Relaxed point defects in NiSi2 (Fm-3m)

Each is one defect in a periodic cell, named by the atoms that it adds and removes. Nearby atoms may have rearranged, and its site needn't be the most stable one. Unless it was free, the lattice is the bulk crystal's, which may come from another functional.

Sb in place of one Ni atom (Ni15SbSi32), relaxed in r2SCAN:
48
Lattice="-5.3845 5.3845 -5.3845 5.3845 5.3845 -5.3845 5.3845 -5.3845 -5.3845" pbc="T T T"
Si 3.877 3.875 -14.64
Ni 5.389 2.643 -13.406
Ni 2.645 5.387 -13.407
Si 1.517 1.515 -12.28
Si 4.061 1.331 -12.095
Si 6.718 1.331 -12.095
Si 1.333 4.058 -12.095
Si 4.062 4.06 -12.096
Si 1.333 6.716 -12.095
Sb 0.006 0.003 -10.767
Ni 5.391 0.003 -10.767
Ni 2.75 2.748 -10.767
Ni 0.006 5.388 -10.767
Si 4.061 -1.325 -9.439
Si 6.718 -1.325 -9.439
Si 4.06 1.331 -9.439
Si 6.718 1.331 -9.439
Si -1.322 4.059 -9.439
Si 1.333 4.058 -9.439
Si 4.062 4.06 -9.439
Si -1.323 6.716 -9.439
Si 1.333 6.716 -9.439
Si 1.517 -1.51 -9.255
Si -1.508 1.515 -9.255
Si 1.518 1.516 -9.254
Ni 5.389 -2.637 -8.127
Ni 5.389 2.643 -8.128
Ni -2.634 5.387 -8.127
Ni 2.645 5.387 -8.127
Ni 2.75 0.002 -8.022
Ni 0.005 2.748 -8.022
Si 3.877 -3.87 -6.895
Si -3.868 3.875 -6.895
Si 3.878 3.875 -6.895
Si 1.333 -1.325 -6.711
Si 4.062 -1.326 -6.71
Si -1.323 1.331 -6.711
Si 1.333 1.331 -6.712
Si 4.062 1.332 -6.71
Si -1.324 4.06 -6.71
Si 1.334 4.06 -6.71
Ni 2.645 -2.637 -5.383
Ni 0.006 0.003 -5.382
Ni -2.635 2.643 -5.383
Ni 2.645 2.643 -5.383
Si 1.333 -1.325 -4.054
Si -1.323 1.331 -4.054
Si 1.333 1.331 -4.054

Sb in place of one Si atom (Ni16SbSi31), relaxed in r2SCAN:
48
Lattice="-5.3845 5.3845 -5.3845 5.3845 5.3845 -5.3845 5.3845 -5.3845 -5.3845" pbc="T T T"
Si 6.724 4.027 -12.104
Si 4.068 4.068 -12.145
Si 4.027 6.724 -12.104
Ni 8.06 2.694 -10.77
Ni 2.762 2.762 -10.839
Ni 5.383 5.383 -10.753
Ni 2.694 8.06 -10.77
Sb 1.346 1.346 -9.423
Si 4.132 1.346 -9.423
Si 6.731 1.346 -9.423
Si 9.329 1.346 -9.423
Si 4.049 4.049 -9.416
Si 1.346 4.132 -9.423
Si 1.346 6.731 -9.423
Si 1.346 9.329 -9.423
Ni 8.06 -0.002 -8.075
Ni 5.401 2.694 -8.075
Ni 2.694 5.401 -8.075
Ni -0.002 8.06 -8.075
Ni 2.762 -0.07 -8.007
Ni -0.07 2.762 -8.007
Si 4.009 4.009 -6.76
Si 4.068 -1.376 -6.701
Si 6.724 -1.335 -6.742
Si 6.731 1.346 -6.731
Si 4.049 1.353 -6.719
Si 1.353 4.049 -6.719
Si 6.737 4.027 -6.742
Si -1.376 4.068 -6.701
Si -1.335 6.724 -6.742
Si 1.346 6.731 -6.731
Si 4.027 6.737 -6.742
Si 1.346 1.346 -6.637
Ni 5.314 5.314 -5.454
Ni 5.383 0.016 -5.386
Ni 2.694 2.694 -5.368
Ni 0.016 5.383 -5.386
Si 1.346 -1.346 -4.038
Si 4.027 -1.335 -4.045
Si -1.346 1.346 -4.038
Si 1.346 1.346 -4.038
Si 4.038 1.346 -4.038
Si -1.335 4.027 -4.045
Si 1.346 4.038 -4.038
Si 4.027 4.027 -4.031
Ni 2.694 -0.002 -2.709
Ni -0.002 2.694 -2.709
Si 1.346 1.346 -1.44
